Relaxed structures from a DFT study of N on C's site at the Si core of the Lomer edge dislocation in SiC (F-43m)

They can include metastable forms and reference structures, such as a clean host or a free molecule. Learned potentials proposed many of the starting structures, and made any amorphous part.

The defect in the dipole's cell (C279NSi280, charge +1), relaxed in r2SCAN:
560
Lattice="15.3561 -15.482 -1.5404 15.3562 15.482 1.5401 0 0 12.3218" pbc="T T T"
Si 15.312 -13.819 0
C 13.915 -12.651 0
C 16.968 -12.725 0
Si 15.748 -9.397 0
Si 18.828 -9.443 0
Si 12.737 -9.319 0
Si 9.729 -9.214 0
C 20.432 -8.354 0
C 14.274 -8.263 0
C 17.313 -8.305 0
C 8.187 -8.197 0
C 11.265 -8.204 0
Si 6.633 -5.168 0
Si 9.742 -5.168 0
Si 12.735 -5.075 0
Si 15.731 -4.989 0
Si 18.821 -4.949 0
Si 21.966 -4.881 0
Si 25.121 -4.881 0
N 8.187 -4.175 0
C 5.194 -4.056 0
C 11.181 -4.056 0
C 14.157 -3.904 0
C 17.212 -3.86 0
C 20.339 -3.791 0
C 26.749 -3.791 0
C 23.544 -3.694 0
Si 7.038 -1.03 0
Si 9.337 -1.03 0
Si 4.173 -0.675 0
Si 12.202 -0.675 0
Si 1.122 -0.582 0
Si 15.253 -0.582 0
Si 18.357 -0.516 0
Si 28.731 -0.516 0
Si 21.551 -0.366 0
Si 25.536 -0.366 0
C 15.066 -14.905 1.54
Si 14.073 -11.563 1.54
Si 17.123 -11.631 1.54
C 18.76 -10.562 1.54
C 15.663 -10.489 1.54
C 12.675 -10.372 1.54
Si 8.187 -7.192 1.54
Si 11.272 -7.183 1.537
Si 14.288 -7.196 1.54
Si 17.326 -7.193 1.54
Si 20.436 -7.205 1.54
Si 23.544 -7.208 1.54
C 6.656 -6.158 1.532
C 9.718 -6.158 1.532
C 12.774 -6.116 1.54
C 15.786 -6.082 1.54
C 18.867 -6.075 1.54
C 21.988 -6.037 1.54
Si 5.241 -3.017 1.546
Si 11.134 -3.017 1.546
Si 14.044 -2.821 1.542
Si 17.098 -2.759 1.541
Si 20.257 -2.667 1.54
Si 26.83 -2.667 1.54
Si 23.544 -2.538 1.54
C 6.774 -2.067 1.523
C 9.601 -2.067 1.523
C 3.93 -1.758 1.54
C 12.444 -1.758 1.54
C 15.465 -1.67 1.54
C 18.559 -1.611 1.54
C 28.528 -1.612 1.54
C 21.772 -1.481 1.54
C 25.316 -1.481 1.54
Si 6.235 1.438 1.54
Si 10.139 1.437 1.54
Si 3.046 1.599 1.541
Si 13.329 1.599 1.54
Si 16.419 1.663 1.54
Si 19.439 1.757 1.54
Si 27.648 1.758 1.54
Si 22.255 2.083 1.54
Si 24.833 2.083 1.54
C 8.187 2.406 1.54
C 4.78 2.653 1.54
C 11.594 2.653 1.54
C 14.763 2.757 1.54
C 17.816 2.831 1.54
C 20.702 3.048 1.54
C 26.386 3.048 1.54
C 23.544 3.321 1.54
Si 6.622 5.945 1.54
Si 9.752 5.945 1.54
Si 12.903 6.039 1.54
Si 15.983 6.085 1.54
Si 18.994 6.163 1.54
Si 22.002 6.268 1.54
C 8.187 7.109 1.54
C 11.299 7.128 1.54
C 14.418 7.177 1.54
C 17.457 7.219 1.54
C 20.466 7.278 1.54
Si 18.996 10.407 1.54
Si 12.91 10.533 1.54
Si 16 10.492 1.54
C 14.519 11.622 1.54
C 17.574 11.578 1.54
Si 8.188 -3.166 1.558
Si 15.312 -13.819 3.081
C 13.915 -12.651 3.08
C 16.968 -12.725 3.08
Si 15.748 -9.397 3.08
Si 18.829 -9.444 3.081
Si 12.736 -9.317 3.079
Si 9.729 -9.21 3.08
C 20.432 -8.355 3.081
C 14.275 -8.263 3.08
C 17.313 -8.305 3.08
C 8.187 -8.192 3.079
C 11.264 -8.2 3.077
Si 6.643 -5.16 3.086
Si 9.732 -5.16 3.086
Si 12.74 -5.072 3.083
Si 15.735 -4.989 3.081
Si 18.822 -4.949 3.081
Si 21.967 -4.881 3.081
Si 25.121 -4.881 3.081
C 8.187 -4.182 3.068
C 5.177 -4.059 3.081
C 11.198 -4.059 3.081
C 14.165 -3.906 3.081
C 17.216 -3.86 3.081
C 20.34 -3.791 3.08
C 26.747 -3.791 3.08
C 23.544 -3.693 3.08
Si 7.038 -1.046 3.079
Si 9.336 -1.046 3.079
Si 4.173 -0.676 3.082
Si 12.201 -0.676 3.082
Si 1.122 -0.582 3.081
Si 15.253 -0.582 3.081
Si 18.357 -0.516 3.081
Si 28.731 -0.516 3.081
Si 21.551 -0.366 3.081
Si 25.536 -0.366 3.081
C 5.899 0.368 3.075
C 10.475 0.368 3.075
C 2.798 0.515 3.08
C 13.577 0.515 3.08
C 16.665 0.577 3.08
C 19.762 0.673 3.081
C 27.326 0.673 3.08
C 22.725 1.068 3.081
C 24.362 1.068 3.081
Si 8.187 3.578 3.081
Si 4.908 3.761 3.081
Si 11.467 3.761 3.081
Si 14.608 3.85 3.081
Si 17.658 3.918 3.08
Si 20.609 4.097 3.081
Si 26.479 4.098 3.081
Si 23.544 4.284 3.081
C 6.597 4.781 3.08
C 9.778 4.781 3.08
C 12.971 4.919 3.081
C 16.068 4.993 3.08
C 19.056 5.11 3.08
C 22.014 5.269 3.081
C 25.073 5.269 3.081
Si 11.295 8.277 3.081
Si 14.405 8.288 3.081
Si 17.443 8.286 3.08
Si 20.459 8.299 3.077
C 9.743 9.445 3.081
C 12.864 9.406 3.081
C 15.945 9.4 3.081
C 18.957 9.366 3.08
Si 14.633 12.723 3.081
Si 17.687 12.661 3.082
C 16.266 13.812 3.08
C 15.065 -14.905 4.621
Si 14.073 -11.562 4.62
Si 17.123 -11.632 4.621
C 18.761 -10.564 4.621
C 15.664 -10.489 4.62
C 12.675 -10.37 4.619
Si 8.187 -7.184 4.622
Si 11.274 -7.186 4.621
Si 14.29 -7.196 4.621
Si 17.327 -7.194 4.621
Si 20.436 -7.205 4.621
Si 23.544 -7.208 4.621
C 6.642 -6.174 4.62
C 9.733 -6.174 4.62
C 12.778 -6.118 4.621
C 15.788 -6.082 4.621
C 18.868 -6.076 4.621
C 21.989 -6.037 4.621
Si 8.187 -3.174 4.622
Si 5.245 -3.016 4.623
Si 11.129 -3.016 4.623
Si 14.045 -2.821 4.622
Si 17.099 -2.759 4.621
Si 20.258 -2.667 4.621
Si 26.83 -2.667 4.621
Si 23.544 -2.538 4.621
C 6.771 -2.054 4.618
C 9.604 -2.054 4.618
C 3.928 -1.759 4.621
C 12.447 -1.759 4.621
C 15.466 -1.67 4.621
C 18.56 -1.611 4.621
C 28.527 -1.611 4.621
C 21.772 -1.481 4.621
C 25.316 -1.481 4.621
Si 6.237 1.433 4.62
Si 10.138 1.433 4.62
Si 3.046 1.598 4.621
Si 13.329 1.598 4.621
Si 16.419 1.663 4.621
Si 19.439 1.758 4.621
Si 27.648 1.758 4.621
Si 22.255 2.084 4.621
Si 24.833 2.084 4.621
C 8.187 2.404 4.62
C 4.782 2.651 4.619
C 11.593 2.65 4.619
C 14.763 2.757 4.62
C 17.816 2.831 4.621
C 20.702 3.048 4.621
C 26.386 3.049 4.621
C 23.544 3.322 4.621
Si 6.622 5.944 4.621
Si 9.752 5.944 4.621
Si 12.902 6.038 4.621
Si 15.983 6.085 4.621
Si 18.995 6.165 4.619
Si 22.002 6.272 4.62
C 8.187 7.109 4.621
C 11.299 7.127 4.621
C 14.418 7.176 4.621
C 17.456 7.219 4.62
C 20.467 7.282 4.617
Si 18.991 10.41 4.623
Si 12.909 10.533 4.621
Si 15.996 10.493 4.621
C 14.515 11.622 4.621
C 17.566 11.576 4.621
Si 15.312 -13.818 6.161
C 16.968 -12.725 6.161
C 13.914 -12.649 6.161
Si 15.748 -9.397 6.161
Si 18.829 -9.444 6.161
Si 12.738 -9.318 6.161
Si 9.729 -9.208 6.161
C 20.432 -8.355 6.161
C 14.276 -8.264 6.161
C 17.314 -8.305 6.161
C 8.187 -8.193 6.161
C 11.269 -8.205 6.161
Si 6.646 -5.161 6.161
Si 9.729 -5.161 6.161
Si 12.739 -5.072 6.161
Si 15.735 -4.989 6.161
Si 18.823 -4.949 6.161
Si 21.967 -4.88 6.161
Si 25.12 -4.881 6.161
C 8.187 -4.179 6.161
C 5.177 -4.06 6.161
C 11.198 -4.059 6.161
C 14.165 -3.906 6.161
C 17.216 -3.86 6.161
C 20.34 -3.791 6.161
C 26.747 -3.791 6.161
C 23.544 -3.693 6.161
Si 7.037 -1.041 6.161
Si 9.338 -1.041 6.161
Si 4.174 -0.676 6.161
Si 12.201 -0.676 6.161
Si 1.122 -0.582 6.161
Si 15.253 -0.582 6.161
Si 18.357 -0.516 6.161
Si 28.73 -0.515 6.161
Si 21.551 -0.366 6.161
Si 25.536 -0.366 6.161
C 5.898 0.373 6.161
C 10.477 0.373 6.161
C 2.797 0.515 6.161
C 13.577 0.515 6.161
C 16.666 0.577 6.161
C 19.762 0.674 6.161
C 27.325 0.674 6.161
C 22.725 1.068 6.161
C 24.362 1.068 6.161
Si 8.187 3.576 6.161
Si 4.909 3.759 6.161
Si 11.466 3.758 6.161
Si 14.608 3.85 6.161
Si 17.659 3.919 6.16
Si 20.609 4.099 6.161
Si 26.478 4.1 6.161
Si 23.544 4.286 6.161
C 6.597 4.78 6.161
C 9.778 4.78 6.161
C 12.97 4.918 6.161
C 16.067 4.993 6.161
C 19.056 5.112 6.16
C 22.014 5.271 6.161
C 25.073 5.271 6.161
Si 11.295 8.277 6.161
Si 14.404 8.288 6.161
Si 17.441 8.286 6.161
Si 20.457 8.296 6.162
C 9.742 9.445 6.161
C 12.863 9.406 6.161
C 15.943 9.399 6.161
C 18.953 9.364 6.161
Si 14.632 12.723 6.161
Si 17.686 12.661 6.162
C 16.265 13.812 6.161
C 15.065 -14.905 7.701
Si 14.073 -11.562 7.702
Si 17.123 -11.631 7.701
C 18.76 -10.562 7.701
C 15.663 -10.489 7.701
C 12.675 -10.37 7.703
Si 8.187 -7.184 7.7
Si 11.274 -7.186 7.701
Si 14.29 -7.196 7.701
Si 17.327 -7.194 7.701
Si 20.436 -7.205 7.701
Si 23.544 -7.208 7.701
C 6.642 -6.174 7.702
C 9.733 -6.174 7.702
C 12.778 -6.118 7.701
C 15.788 -6.082 7.701
C 18.868 -6.076 7.701
C 21.989 -6.037 7.701
Si 8.187 -3.174 7.7
Si 5.245 -3.016 7.699
Si 11.129 -3.016 7.699
Si 14.045 -2.821 7.7
Si 17.099 -2.759 7.701
Si 20.258 -2.667 7.701
Si 26.83 -2.667 7.701
Si 23.544 -2.538 7.701
C 6.771 -2.054 7.704
C 9.604 -2.054 7.704
C 3.928 -1.759 7.701
C 12.447 -1.759 7.701
C 15.466 -1.67 7.701
C 18.56 -1.611 7.701
C 28.527 -1.611 7.701
C 21.772 -1.481 7.701
C 25.316 -1.481 7.701
Si 6.237 1.433 7.702
Si 10.138 1.433 7.702
Si 3.046 1.598 7.701
Si 13.329 1.598 7.701
Si 16.419 1.663 7.701
Si 19.439 1.758 7.701
Si 27.648 1.759 7.701
Si 22.255 2.085 7.701
Si 24.833 2.085 7.701
C 8.187 2.404 7.702
C 4.782 2.651 7.703
C 11.593 2.651 7.703
C 14.763 2.757 7.701
C 17.817 2.833 7.701
C 20.702 3.05 7.701
C 26.386 3.05 7.701
C 23.544 3.323 7.701
Si 6.623 5.944 7.701
Si 9.752 5.944 7.701
Si 12.902 6.038 7.701
Si 15.983 6.085 7.701
Si 18.993 6.163 7.701
Si 22.002 6.274 7.701
C 8.187 7.109 7.701
C 11.298 7.127 7.701
C 14.417 7.176 7.701
C 17.455 7.218 7.701
C 20.462 7.277 7.701
Si 18.992 10.41 7.701
Si 12.908 10.533 7.701
Si 15.996 10.493 7.701
C 14.515 11.622 7.701
C 17.565 11.576 7.701
Si 15.312 -13.819 9.241
C 13.915 -12.65 9.242
C 16.968 -12.724 9.242
Si 15.748 -9.397 9.242
Si 18.828 -9.443 9.241
Si 12.736 -9.317 9.243
Si 9.729 -9.21 9.242
C 20.432 -8.354 9.241
C 14.275 -8.263 9.242
C 17.313 -8.305 9.241
C 8.187 -8.192 9.243
C 11.264 -8.2 9.245
Si 6.643 -5.16 9.236
Si 9.732 -5.16 9.236
Si 12.74 -5.072 9.239
Si 15.735 -4.989 9.241
Si 18.822 -4.949 9.241
Si 21.967 -4.881 9.241
Si 25.121 -4.881 9.241
C 5.177 -4.059 9.241
C 11.198 -4.059 9.241
C 14.165 -3.906 9.241
C 17.216 -3.86 9.241
C 20.34 -3.791 9.241
C 26.747 -3.792 9.241
C 23.544 -3.694 9.241
Si 7.038 -1.046 9.243
Si 9.336 -1.046 9.243
Si 4.173 -0.676 9.24
Si 12.201 -0.676 9.24
Si 1.122 -0.582 9.241
Si 15.253 -0.582 9.241
Si 18.357 -0.516 9.241
Si 28.731 -0.516 9.241
Si 21.551 -0.366 9.241
Si 25.536 -0.366 9.241
C 5.899 0.368 9.247
C 10.475 0.368 9.247
C 2.798 0.515 9.242
C 13.577 0.515 9.242
C 16.665 0.577 9.241
C 19.762 0.674 9.241
C 27.326 0.674 9.241
C 22.725 1.068 9.241
C 24.362 1.068 9.241
Si 8.187 3.578 9.241
Si 4.908 3.761 9.241
Si 11.467 3.761 9.241
Si 14.608 3.851 9.242
Si 17.659 3.92 9.242
Si 20.609 4.1 9.242
Si 26.478 4.1 9.242
Si 23.544 4.286 9.241
C 6.597 4.781 9.242
C 9.778 4.781 9.242
C 12.971 4.92 9.242
C 16.068 4.993 9.242
C 19.056 5.112 9.243
C 22.014 5.271 9.242
C 25.073 5.271 9.242
Si 11.295 8.277 9.241
Si 14.404 8.288 9.241
Si 17.441 8.286 9.241
Si 20.457 8.296 9.241
C 9.742 9.445 9.241
C 12.863 9.406 9.242
C 15.943 9.399 9.241
C 18.953 9.364 9.241
Si 14.632 12.723 9.241
Si 17.686 12.661 9.241
C 16.265 13.812 9.241
C 8.187 -4.182 9.254
C 15.066 -14.905 10.782
Si 14.073 -11.563 10.782
Si 17.123 -11.631 10.782
C 18.76 -10.562 10.782
C 15.663 -10.489 10.782
C 12.675 -10.372 10.782
Si 8.187 -7.192 10.783
Si 11.272 -7.183 10.785
Si 14.288 -7.196 10.782
Si 17.326 -7.193 10.782
Si 20.435 -7.205 10.782
Si 23.544 -7.208 10.782
C 6.656 -6.159 10.79
C 9.718 -6.158 10.79
C 12.774 -6.116 10.782
C 15.786 -6.082 10.782
C 18.867 -6.075 10.782
C 21.988 -6.037 10.782
Si 8.187 -3.166 10.764
Si 5.241 -3.017 10.777
Si 11.134 -3.017 10.776
Si 14.044 -2.821 10.78
Si 17.098 -2.759 10.781
Si 20.257 -2.667 10.781
Si 26.83 -2.667 10.781
Si 23.544 -2.538 10.781
C 6.774 -2.067 10.799
C 9.601 -2.067 10.799
C 3.93 -1.758 10.782
C 12.444 -1.758 10.782
C 15.465 -1.67 10.782
C 18.559 -1.611 10.782
C 28.528 -1.611 10.781
C 21.772 -1.481 10.781
C 25.316 -1.481 10.781
Si 6.236 1.438 10.782
Si 10.139 1.437 10.782
Si 3.046 1.599 10.782
Si 13.329 1.599 10.782
Si 16.419 1.663 10.782
Si 19.439 1.758 10.782
Si 27.648 1.758 10.781
Si 22.255 2.084 10.781
Si 24.833 2.084 10.781
C 8.187 2.406 10.782
C 4.78 2.653 10.782
C 11.594 2.653 10.782
C 14.763 2.757 10.782
C 17.816 2.831 10.782
C 20.702 3.048 10.781
C 26.386 3.049 10.781
C 23.544 3.322 10.781
Si 6.622 5.945 10.782
Si 9.752 5.945 10.782
Si 12.903 6.039 10.782
Si 15.984 6.085 10.782
Si 18.995 6.165 10.784
Si 22.002 6.272 10.782
C 8.187 7.109 10.782
C 11.299 7.127 10.782
C 14.418 7.177 10.782
C 17.456 7.219 10.782
C 20.467 7.282 10.786
Si 18.991 10.41 10.78
Si 12.909 10.533 10.782
Si 15.996 10.493 10.781
C 14.515 11.622 10.782
C 17.566 11.576 10.781
C 5.895 0.375 12.322
C 10.48 0.375 12.322
C 2.797 0.515 12.322
C 13.577 0.515 12.322
C 16.665 0.577 12.322
C 19.762 0.673 12.322
C 27.326 0.673 12.322
C 22.725 1.068 12.322
C 24.362 1.068 12.322
Si 8.187 3.579 12.322
Si 4.908 3.762 12.322
Si 11.467 3.761 12.322
Si 14.608 3.851 12.322
Si 17.658 3.919 12.322
Si 20.609 4.098 12.322
Si 26.479 4.098 12.322
Si 23.544 4.284 12.322
C 6.597 4.781 12.322
C 9.778 4.781 12.322
C 12.971 4.92 12.322
C 16.068 4.993 12.322
C 19.056 5.11 12.322
C 22.014 5.269 12.322
C 25.073 5.269 12.321
Si 11.296 8.277 12.322
Si 14.405 8.288 12.322
Si 17.443 8.286 12.322
Si 20.459 8.299 12.326
C 9.743 9.445 12.322
C 12.864 9.406 12.322
C 15.945 9.4 12.322
C 18.957 9.366 12.322
Si 14.633 12.723 12.322
Si 17.687 12.661 12.32
C 16.266 13.813 12.322
